Relaxed structures from a DFT study of these cases:
- a regular Si-Si bond with added 2 H near the interface of SiO2 on Si(001) (model 2)
- a regular Si-Si bond near the interface of SiO2 on Si(001) (model 2)

They can include metastable forms and reference structures, such as a clean host or a free molecule. Learned potentials proposed many of the starting structures, and made any amorphous part.

A periodic cell (H8O84Si167, charge +4), relaxed in r2SCAN:
259
Lattice="12.1738 0 0 0 12.1738 0 0.0833 -0.0539 29.9199" pbc="T T T"
H 12.124 8.211 0.074
Si 9.053 6.941 0.197
Si 6.961 10.74 0.529
Si 0.943 0.387 0.738
Si 4.117 5.279 0.672
O 7.851 7.916 0.715
O 8.616 5.555 0.915
Si 10.056 2.998 1.065
O 3.918 6.831 1.101
Si 11.151 7.753 1.081
H 3.515 1.248 1.152
Si 4.905 1.772 1.21
Si 0.015 4.091 1.199
O 2.033 11.417 1.166
Si 10.89 11.636 1.218
Si 7.299 8.86 1.939
O 2.981 9.113 1.952
Si 6.133 0.063 2.212
Si 8.735 4.588 2.226
Si 1.137 2.326 2.253
Si 4.744 3.774 2.365
Si 12.058 6.068 2.448
Si 3.555 7.666 2.444
Si 9.914 1.134 2.469
Si 10.974 9.653 2.455
Si 2.502 10.584 2.481
Si 6.739 4.292 3.541
Si 7.923 0.678 3.643
Si 5.598 8.025 3.569
Si 4.351 11.531 3.649
Si 2.955 3.019 3.661
Si 1.779 6.676 3.723
Si 9.011 9.216 3.651
Si 11.653 1.831 3.846
Si 10.276 5.471 3.819
Si 0.595 10.246 3.854
Si 6.144 6.142 4.921
Si 3.672 1.199 4.997
Si 7.31 2.503 5
Si 9.645 7.365 5.039
Si 4.938 9.749 5.047
Si 8.483 11.025 5.041
Si 2.406 4.841 5.058
Si 0.026 12.135 5.142
Si 10.987 3.671 5.154
Si 1.228 8.443 5.173
Si 4.29 5.512 6.331
Si 1.883 0.612 6.434
Si 5.49 1.873 6.373
Si 9.118 3.071 6.431
Si 7.859 6.742 6.436
Si 3.087 9.133 6.436
Si 10.325 11.586 6.443
Si 0.619 4.304 6.497
Si 11.484 7.923 6.452
Si 6.702 10.414 6.454
Si 4.892 3.703 7.745
Si 6.095 0.072 7.785
Si 9.737 1.247 7.797
Si 1.25 2.44 7.802
Si 8.526 4.912 7.779
Si 12.162 6.128 7.829
Si 3.691 7.305 7.772
Si 7.289 8.575 7.794
Si 10.935 9.764 7.804
Si 2.469 10.961 7.798
Si 3.067 3.1 9.143
Si 6.702 4.306 9.148
Si 0.614 10.387 9.146
Si 7.929 0.662 9.166
Si 11.582 1.841 9.159
Si 10.326 5.519 9.179
Si 1.829 6.776 9.15
Si 5.467 7.963 9.165
Si 9.105 9.18 9.168
Si 4.282 11.632 9.15
Si 12.191 0.011 10.545
Si 3.662 1.269 10.52
Si 7.312 2.482 10.524
Si 10.962 3.673 10.509
Si 2.451 4.941 10.487
Si 6.132 6.149 10.508
Si 9.736 7.37 10.518
Si 1.221 8.591 10.545
Si 4.868 9.806 10.514
Si 8.534 11.012 10.534
Si 0.605 4.347 11.845
Si 4.288 5.545 11.838
Si 1.851 0.648 11.903
Si 5.488 1.867 11.89
Si 9.142 3.081 11.897
Si 7.94 6.766 11.905
Si 11.531 8.007 11.894
Si 3.037 9.259 11.897
Si 6.692 10.431 11.867
Si 10.369 11.576 11.928
Si 1.261 2.53 13.177
Si 4.918 3.733 13.206
Si 8.601 4.949 13.244
Si 12.141 6.176 13.201
Si 3.705 7.399 13.156
Si 7.354 8.645 13.229
Si 6.029 0.023 13.272
Si 9.742 1.231 13.254
Si 10.969 9.771 13.384
Si 2.43 11.026 13.371
Si 1.828 6.867 14.439
Si 11.619 1.922 14.516
Si 3.096 3.104 14.545
Si 5.517 8.059 14.526
Si 7.875 0.593 14.581
Si 6.777 4.31 14.567
Si 10.397 5.625 14.771
Si 9.069 9.296 14.758
Si 0.594 10.457 14.79
Si 4.266 11.603 14.767
Si 2.497 5.05 15.721
Si 6.068 6.186 15.783
Si 7.415 2.466 15.875
Si 12.155 0.236 16.049
Si 3.684 1.362 16.028
Si 10.982 3.679 15.959
Si 9.252 7.285 15.995
Si 1.336 8.556 16.062
Si 4.893 9.685 16.119
Si 8.452 11.102 16.184
Si 11.856 7.008 16.602
O 7.703 6.75 16.723
Si 0.726 4.363 17.102
Si 4.107 6.102 17.098
Si 10.089 0.329 17.24
Si 5.603 2.066 17.257
Si 9.321 2.621 17.256
Si 1.833 0.861 17.408
O 10.332 7.559 17.449
Si 3.326 8.359 17.354
Si 6.707 10.132 17.567
H 7.709 6.446 17.652
O 0.209 5.922 17.908
O 5.495 3.532 17.976
H 2.242 11.842 18.19
O 5.948 1.025 18.45
Si 1.629 2.888 18.666
O 9.024 3.365 18.699
Si 4.372 4.438 18.708
O 10.57 9.935 18.669
H 0.131 6.103 18.865
O 3.11 3.472 18.998
Si 10.246 8.412 18.968
O 3.152 8.639 18.951
Si 5.964 11.719 19.093
Si 10.637 11.486 19.224
O 6.339 7.124 19.432
O 8.743 8.105 19.397
Si 7.156 8.555 19.384
O 4.486 11.352 19.639
O 12.155 11.812 19.699
O 11.377 7.833 19.932
O 0.792 2.987 20.034
O 4.927 4.989 20.106
Si 8.996 3.114 20.315
O 7.004 11.675 20.327
O 9.632 11.631 20.485
O 8.24 1.734 20.616
Si 3.059 8.353 20.551
Si 5.493 6.395 20.663
H 6.849 9.24 20.651
O 2.341 0.067 20.845
O 10.51 2.971 20.82
O 1.615 7.702 20.877
Si 8.277 0.181 21.046
O 4.255 7.369 21.026
Si 3.651 11.291 21.028
O 8.263 4.339 21.063
Si 0.753 12.092 21.116
Si 12.013 2.729 21.317
Si 0.069 7.616 21.338
O 3.186 9.764 21.298
O 11.834 6.091 21.64
O 0.107 1.222 21.801
O 6.435 5.999 21.905
O 0.531 10.851 22.072
O 4.61 11.751 22.223
Si 7.323 4.701 22.354
H 8.209 0.004 22.492
O 0.154 3.705 22.539
O 11.887 8.552 22.605
O 6.459 3.38 22.729
Si 12.013 5.216 22.996
Si 12.082 10.033 23.299
O 8.174 5.116 23.659
O 10.639 10.647 23.695
Si 4.548 -0.027 23.795
O 1.096 5.835 23.767
O 4.886 1.546 23.854
O 10.73 5.35 23.938
Si 6.061 2.611 24.115
O 3.054 11.761 24.293
O 0.951 10.125 24.544
Si 9.418 4.751 24.638
O 9.608 3.142 24.731
O 5.652 11.374 24.668
O 7.348 1.847 24.762
O 8.169 10.62 24.754
O 5.543 6.352 24.936
O 6.288 8.863 24.947
O 3.2 5.154 25.016
Si 9.704 11.048 24.968
O 5.487 3.731 25.117
O 9.671 0.495 25.155
Si 1.628 5.402 25.225
Si 2.251 10.783 25.302
Si 8.848 1.877 25.399
Si 6.698 10.369 25.352
Si 4.714 5.084 25.5
O 0.919 3.991 25.643
O 3.221 9.599 25.826
Si 6.01 7.584 25.875
O 9.221 5.424 26.097
O 1.289 6.63 26.223
O 10.313 10.148 26.164
O 2.831 2.322 26.521
O 1.858 11.612 26.627
O 7.356 7.207 26.689
O 0.357 1.565 26.844
Si 1.334 2.882 26.767
O 4.842 7.91 26.948
O 8.757 2.175 26.985
H 3.584 2.619 27.045
O 6.667 10.521 26.987
O 4.705 5.173 27.117
Si 8.26 6.005 27.265
Si 3.682 8.98 27.258
O 11.989 8.504 27.509
Si 0.806 0.18 27.593
Si 1.067 7.438 27.608
Si 11.063 9.852 27.555
O 7.291 4.792 27.759
O 11.868 11.219 27.902
O 2.4 8.296 27.969
O 5.386 2.928 28.077
Si 5.75 4.515 28.144
O 1.216 3.673 28.161
O 4.348 10.099 28.244
O 5.486 0.303 28.251
Si 5.778 10.873 28.317
O 9.22 0.13 28.501
Si 8.845 1.707 28.511
O 9.116 6.601 28.516
O 0.871 6.275 28.742
O 9.91 9.747 28.725
Si 5.84 1.686 29.019
O 1.329 0.625 29.08
O 7.432 1.845 29.279
Si 1.31 4.796 29.291
O 9.864 2.618 29.386
O 5.485 5.14 29.607
Si 9.334 11.058 29.557
O 2.86 4.786 29.806

A periodic cell (H8O84Si167, charge +4), relaxed in r2SCAN:
259
Lattice="12.1738 0 0 0 12.1738 0 0.0833 -0.0539 29.9199" pbc="T T T"
H 12.112 8.216 0.075
Si 9.046 6.952 0.211
Si 6.961 10.745 0.538
Si 0.944 0.389 0.729
Si 4.109 5.282 0.678
O 7.842 7.93 0.714
O 8.602 5.569 0.928
Si 10.047 3.006 1.066
O 3.908 6.834 1.1
Si 11.147 7.761 1.091
H 3.511 1.249 1.151
Si 4.901 1.775 1.212
Si 0.007 4.097 1.207
O 2.035 11.421 1.16
Si 10.891 11.639 1.212
O 2.981 9.119 1.946
Si 7.295 8.865 1.95
Si 6.131 0.071 2.216
Si 1.134 2.327 2.249
Si 8.729 4.592 2.231
Si 4.739 3.776 2.367
Si 3.55 7.671 2.445
Si 9.914 1.139 2.462
Si 12.054 6.073 2.455
Si 10.976 9.664 2.459
Si 2.501 10.589 2.477
Si 6.734 4.295 3.542
Si 7.924 0.683 3.639
Si 5.592 8.029 3.565
Si 9.013 9.223 3.647
Si 4.349 11.534 3.647
Si 2.949 3.022 3.661
Si 1.779 6.683 3.721
Si 11.651 1.829 3.843
Si 10.27 5.474 3.821
Si 0.6 10.25 3.851
Si 6.14 6.146 4.919
Si 3.669 1.201 4.995
Si 7.308 2.506 4.998
Si 9.645 7.372 5.04
Si 4.939 9.754 5.047
Si 8.483 11.031 5.038
Si 10.985 3.671 5.149
Si 2.402 4.846 5.056
Si 0.029 12.138 5.14
Si 1.229 8.449 5.174
Si 4.29 5.514 6.327
Si 1.882 0.613 6.433
Si 5.488 1.873 6.369
Si 9.119 3.071 6.427
Si 7.858 6.744 6.429
Si 11.486 7.926 6.448
Si 3.091 9.135 6.432
Si 6.703 10.417 6.449
Si 10.325 11.587 6.438
Si 0.618 4.304 6.493
Si 4.89 3.704 7.739
Si 6.096 0.075 7.783
Si 9.737 1.248 7.791
Si 1.249 2.441 7.798
Si 8.525 4.914 7.773
Si 12.159 6.129 7.825
Si 3.693 7.307 7.768
Si 7.291 8.578 7.789
Si 10.935 9.768 7.8
Si 2.47 10.963 7.795
Si 3.068 3.1 9.139
Si 6.705 4.304 9.142
Si 1.831 6.773 9.143
Si 0.612 10.388 9.141
Si 4.281 11.633 9.145
Si 7.931 0.666 9.164
Si 11.582 1.84 9.152
Si 10.327 5.517 9.173
Si 5.471 7.963 9.16
Si 9.106 9.181 9.162
Si 12.194 0.014 10.539
Si 3.665 1.27 10.518
Si 7.311 2.485 10.526
Si 10.961 3.67 10.503
Si 2.452 4.94 10.483
Si 6.134 6.145 10.501
Si 9.736 7.37 10.51
Si 1.221 8.588 10.534
Si 4.866 9.807 10.505
Si 8.535 11.015 10.527
Si 0.605 4.338 11.839
Si 4.294 5.539 11.832
Si 1.853 0.651 11.898
Si 5.489 1.868 11.893
Si 9.15 3.079 11.899
Si 7.944 6.763 11.901
Si 11.531 8.005 11.886
Si 3.035 9.255 11.886
Si 6.686 10.438 11.855
Si 10.369 11.583 11.918
Si 3.704 7.394 13.141
Si 1.265 2.528 13.18
Si 4.92 3.732 13.212
Si 8.601 4.947 13.246
Si 12.143 6.169 13.186
Si 7.342 8.648 13.207
Si 6.033 0.023 13.276
Si 9.75 1.232 13.259
Si 10.972 9.777 13.366
Si 2.434 11.027 13.357
Si 1.835 6.836 14.425
Si 11.623 1.928 14.525
Si 5.51 8.055 14.51
Si 7.883 0.592 14.584
Si 3.096 3.113 14.552
Si 6.787 4.303 14.579
Si 9.063 9.297 14.718
Si 10.415 5.627 14.803
Si 0.597 10.462 14.771
Si 4.261 11.604 14.764
Si 2.458 5.029 15.752
Si 6.052 6.185 15.771
Si 7.425 2.457 15.893
Si 12.169 0.234 16.048
Si 3.676 1.363 16.024
Si 11.005 3.666 15.997
Si 9.216 7.295 15.958
Si 1.32 8.544 16.011
Si 4.877 9.676 16.105
Si 8.457 11.08 16.175
Si 11.83 7.008 16.571
O 7.673 6.777 16.715
Si 4.093 6.102 17.084
Si 10.105 0.281 17.244
Si 5.594 2.059 17.248
Si 0.663 4.494 17.205
Si 9.335 2.591 17.278
Si 3.298 8.35 17.328
Si 1.819 0.929 17.413
O 10.271 7.655 17.419
Si 6.7 10.126 17.549
H 7.667 6.473 17.644
O 0.097 6.006 17.845
O 5.476 3.528 17.955
H 2.236 11.94 18.236
O 5.94 1.028 18.455
Si 1.6 2.966 18.693
O 9.05 3.311 18.738
Si 4.372 4.448 18.696
Si 10.237 8.441 18.914
O 3.116 8.645 18.93
O 10.794 9.911 18.878
O 3.1 3.511 19.019
Si 5.979 11.717 19.08
H 11.791 6.824 19.258
Si 10.695 11.524 19.264
O 6.416 7.113 19.421
Si 7.158 8.585 19.391
O 8.781 8.221 19.485
O 4.514 11.337 19.652
O 12.188 11.974 19.712
O 11.428 7.602 19.795
O 0.831 2.95 20.106
O 4.976 4.985 20.084
O 7.05 11.66 20.287
Si 9.022 3.087 20.355
Si 3.094 8.354 20.524
O 9.671 11.656 20.508
Si 5.539 6.387 20.637
O 8.236 1.731 20.691
H 6.784 9.244 20.652
O 2.387 0.07 20.895
O 10.534 2.916 20.866
O 1.646 7.689 20.886
O 4.296 7.371 20.971
Si 3.689 11.278 21.045
Si 8.29 0.165 21.062
O 8.31 4.336 21.09
Si 0.795 12.133 21.142
O 3.201 9.752 21.294
Si 12.039 2.71 21.376
Si 0.147 7.56 21.406
O 11.836 6.071 21.673
O 0.169 1.224 21.911
O 6.464 6.003 21.894
O 0.51 10.83 22.002
O 4.662 11.706 22.24
Si 7.341 4.702 22.359
O 11.842 8.57 22.541
H 8.192 12.108 22.498
O 0.152 3.701 22.595
O 6.463 3.387 22.723
Si 12.007 5.202 23.049
Si 12.072 10.06 23.263
O 8.169 5.122 23.677
O 10.634 10.66 23.675
Si 4.569 -0.036 23.803
O 4.896 1.54 23.835
O 1.087 5.866 23.787
O 10.718 5.37 23.967
Si 6.064 2.613 24.107
O 3.065 11.754 24.277
O 0.96 10.124 24.486
O 9.611 3.149 24.738
Si 9.406 4.756 24.663
O 5.658 11.384 24.706
O 7.352 1.853 24.753
O 8.175 10.619 24.761
O 5.553 6.353 24.937
O 3.205 5.174 25.004
O 6.292 8.867 24.956
Si 9.708 11.055 24.964
O 9.675 0.502 25.148
O 5.479 3.729 25.106
Si 1.639 5.422 25.242
Si 2.245 10.784 25.282
Si 8.848 1.881 25.401
Si 6.708 10.368 25.374
Si 4.718 5.087 25.497
O 0.925 4.01 25.643
O 3.198 9.597 25.822
Si 6.008 7.586 25.882
O 9.211 5.428 26.118
O 10.337 10.152 26.145
O 1.303 6.648 26.237
O 2.829 2.344 26.525
O 1.826 11.621 26.59
O 7.347 7.212 26.705
O 0.353 1.581 26.84
Si 1.33 2.897 26.772
O 4.827 7.912 26.94
O 8.751 2.177 26.984
O 6.686 10.513 27.005
H 3.577 2.619 27.067
O 4.701 5.172 27.113
Si 8.25 6.01 27.287
Si 3.676 8.989 27.258
O 11.99 8.517 27.511
Si 0.799 0.191 27.585
Si 1.069 7.452 27.626
Si 11.061 9.863 27.555
O 7.282 4.793 27.767
O 11.861 11.233 27.899
O 2.398 8.314 27.984
O 5.373 2.928 28.078
Si 5.739 4.514 28.149
O 5.498 0.306 28.246
O 1.199 3.689 28.161
O 4.35 10.113 28.229
Si 5.786 10.875 28.329
O 9.21 0.139 28.502
Si 8.84 1.716 28.515
O 9.111 6.606 28.53
O 9.899 9.759 28.71
O 0.87 6.285 28.752
Si 5.836 1.69 29.023
O 1.338 0.626 29.068
O 7.427 1.864 29.279
Si 1.301 4.803 29.302
O 9.861 2.63 29.383
O 5.474 5.145 29.607
Si 9.328 11.066 29.558
O 2.855 4.784 29.805

A periodic cell (H8O84Si167, charge +4), relaxed in r2SCAN:
259
Lattice="12.1738 0 0 0 12.1738 0 0.0833 -0.0539 29.9199" pbc="T T T"
H 12.123 8.212 0.069
Si 9.055 6.957 0.214
Si 6.974 10.751 0.539
Si 0.947 0.395 0.736
Si 4.111 5.289 0.678
O 7.851 7.94 0.707
O 8.605 5.578 0.932
Si 10.05 3.013 1.07
O 3.918 6.842 1.097
Si 11.158 7.765 1.09
H 3.514 1.255 1.159
Si 4.903 1.781 1.219
Si 0.012 4.102 1.201
O 2.044 11.428 1.158
Si 10.9 11.645 1.22
O 2.991 9.127 1.94
Si 7.305 8.869 1.952
Si 6.139 0.077 2.216
Si 1.14 2.336 2.25
Si 8.736 4.6 2.236
Si 4.745 3.785 2.369
Si 3.559 7.679 2.444
Si 9.922 1.148 2.464
Si 12.064 6.077 2.453
Si 10.99 9.669 2.461
Si 2.511 10.595 2.476
Si 6.741 4.303 3.543
Si 7.932 0.69 3.639
Si 5.6 8.037 3.562
Si 9.025 9.229 3.644
Si 4.357 11.539 3.647
Si 2.955 3.031 3.663
Si 1.791 6.691 3.717
Si 11.659 1.837 3.845
Si 10.28 5.481 3.821
Si 0.614 10.255 3.851
Si 6.149 6.155 4.919
Si 3.678 1.209 4.993
Si 7.317 2.514 4.998
Si 9.656 7.38 5.042
Si 4.95 9.762 5.048
Si 8.495 11.038 5.037
Si 2.411 4.857 5.057
Si 0.04 12.145 5.139
Si 10.995 3.679 5.15
Si 1.24 8.456 5.175
Si 4.3 5.523 6.326
Si 1.891 0.62 6.431
Si 5.498 1.882 6.368
Si 9.129 3.079 6.427
Si 7.869 6.751 6.428
Si 11.498 7.935 6.447
Si 3.102 9.143 6.432
Si 6.714 10.425 6.449
Si 10.335 11.595 6.435
Si 0.628 4.314 6.493
Si 4.901 3.712 7.739
Si 6.109 0.085 7.781
Si 9.749 1.256 7.791
Si 1.26 2.45 7.795
Si 8.535 4.921 7.773
Si 12.168 6.137 7.827
Si 3.704 7.315 7.768
Si 7.303 8.586 7.789
Si 10.946 9.777 7.798
Si 2.481 10.973 7.794
Si 3.079 3.107 9.138
Si 6.717 4.311 9.142
Si 1.844 6.779 9.142
Si 0.621 10.399 9.139
Si 4.293 11.647 9.142
Si 7.943 0.676 9.166
Si 11.595 1.851 9.15
Si 10.337 5.525 9.175
Si 5.483 7.973 9.16
Si 9.118 9.189 9.162
Si 0.032 0.027 10.54
Si 3.679 1.281 10.52
Si 7.322 2.496 10.532
Si 10.971 3.677 10.503
Si 2.464 4.945 10.483
Si 6.143 6.152 10.499
Si 9.745 7.379 10.512
Si 1.234 8.598 10.528
Si 4.876 9.823 10.499
Si 8.545 11.024 10.528
Si 0.616 4.341 11.838
Si 4.307 5.542 11.831
Si 1.867 0.659 11.901
Si 5.499 1.884 11.903
Si 9.162 3.094 11.906
Si 7.951 6.778 11.902
Si 11.547 8.013 11.881
Si 3.047 9.267 11.879
Si 6.692 10.453 11.854
Si 10.38 11.599 11.917
Si 3.722 7.407 13.123
Si 1.274 2.532 13.185
Si 4.941 3.748 13.226
Si 8.6 4.961 13.248
Si 12.166 6.178 13.179
Si 7.335 8.663 13.206
Si 6.042 0.033 13.283
Si 9.752 1.242 13.267
Si 10.994 9.793 13.354
Si 2.45 11.031 13.36
Si 1.866 6.843 14.409
Si 11.629 1.927 14.528
Si 5.513 8.021 14.51
Si 7.878 0.621 14.603
Si 3.105 3.126 14.552
Si 6.791 4.343 14.606
Si 9.085 9.307 14.682
Si 10.445 5.656 14.807
Si 0.615 10.461 14.775
Si 4.275 11.606 14.775
Si 2.514 5.059 15.751
Si 7.425 2.492 15.918
Si 6.222 6.252 15.859
Si 9.096 7.287 15.882
Si 3.683 1.374 16.022
Si 11.017 3.679 15.981
Si 1.335 8.532 16.007
Si 12.176 0.23 16.055
Si 4.872 9.645 16.096
Si 8.489 11.083 16.152
Si 11.823 6.994 16.532
O 7.687 6.828 16.591
Si 4.178 6.073 17.096
Si 0.686 4.528 17.161
Si 10.12 0.266 17.272
Si 5.59 2.053 17.267
Si 9.358 2.607 17.282
Si 3.313 8.299 17.343
Si 1.821 0.948 17.405
O 10.296 7.681 17.374
Si 6.729 10.096 17.513
O 0.102 6.033 17.851
O 5.426 3.448 18.099
H 2.218 11.97 18.253
O 5.966 0.935 18.386
Si 1.551 2.993 18.658
O 9.114 3.363 18.739
Si 4.327 4.435 18.757
Si 10.261 8.311 18.888
O 3.139 8.59 18.955
O 3.015 3.552 19.104
O 10.293 9.85 19.106
Si 5.987 11.661 19.077
H 11.94 6.843 19.151
Si 7.089 8.527 19.321
Si 10.572 11.494 19.336
O 6.299 7.127 19.507
O 8.791 7.746 19.498
O 4.514 11.289 19.634
H 8.681 6.797 19.708
O 11.512 7.6 19.734
O 12.129 11.681 19.753
O 0.614 2.987 19.972
O 4.897 4.984 20.165
Si 8.95 3.136 20.341
O 7.033 11.65 20.311
O 8.05 1.834 20.61
Si 3.077 8.348 20.551
H 7.091 9.232 20.614
O 9.638 11.88 20.593
Si 5.455 6.376 20.729
O 2.352 0.057 20.804
O 1.642 7.659 20.91
O 10.395 2.891 20.995
O 8.26 4.433 21.039
Si 3.657 11.28 21.01
Si 8.193 0.295 21.078
O 4.25 7.382 21.093
Si 0.774 12.073 21.119
Si 11.955 2.705 21.322
O 3.159 9.762 21.289
Si 0.149 7.557 21.429
O 11.768 6.091 21.682
O 0.129 1.209 21.781
O 6.425 6.011 21.955
O 0.609 10.878 22.145
O 4.609 11.736 22.21
Si 7.329 4.713 22.375
H 8.076 0.134 22.523
O 0.163 3.695 22.521
O 11.848 8.601 22.531
O 6.497 3.371 22.732
Si 12.004 5.177 23.03
Si 12.091 10.062 23.324
O 8.196 5.132 23.664
O 1.092 5.847 23.748
O 10.641 10.655 23.697
Si 4.544 -0.039 23.785
O 4.887 1.536 23.823
O 10.74 5.321 23.982
Si 6.058 2.6 24.112
O 3.049 11.738 24.276
O 0.952 10.081 24.573
O 9.586 3.129 24.736
Si 9.411 4.737 24.671
O 8.163 10.616 24.738
O 5.649 11.368 24.655
O 7.331 1.833 24.777
O 5.573 6.343 24.946
O 3.21 5.204 24.984
O 6.288 8.86 24.95
Si 9.693 11.045 24.976
O 5.468 3.729 25.089
O 9.661 0.49 25.164
Si 1.64 5.427 25.218
Si 2.261 10.771 25.312
Si 8.831 1.867 25.417
Si 6.695 10.368 25.355
Si 4.715 5.087 25.496
O 0.938 4.01 25.624
O 3.238 9.596 25.83
Si 6.023 7.582 25.886
O 9.216 5.416 26.119
O 1.285 6.658 26.202
O 10.303 10.133 26.157
O 2.86 2.374 26.488
O 1.87 11.62 26.62
O 7.373 7.221 26.696
O 0.385 1.579 26.821
Si 1.354 2.901 26.756
O 8.745 2.179 26.995
O 4.847 7.899 26.951
O 6.669 10.53 26.983
H 3.595 2.604 27.069
O 4.689 5.158 27.11
Si 8.257 6.009 27.289
Si 3.695 8.976 27.269
O 11.994 8.519 27.502
Si 0.813 0.193 27.584
Si 1.067 7.448 27.606
Si 11.061 9.862 27.554
O 7.274 4.8 27.755
O 11.864 11.238 27.863
O 2.404 8.298 27.966
O 5.381 2.923 28.076
O 1.225 3.685 28.148
Si 5.735 4.512 28.147
O 4.363 10.095 28.247
O 5.489 0.304 28.251
Si 5.792 10.876 28.332
O 9.222 0.14 28.505
Si 8.841 1.715 28.526
O 9.118 6.6 28.532
O 0.868 6.275 28.722
O 9.916 9.763 28.724
Si 5.834 1.686 29.03
O 1.33 0.631 29.07
O 7.426 1.852 29.287
Si 1.306 4.8 29.291
O 9.857 2.638 29.386
O 5.474 5.146 29.602
Si 9.34 11.071 29.569
O 2.856 4.796 29.804
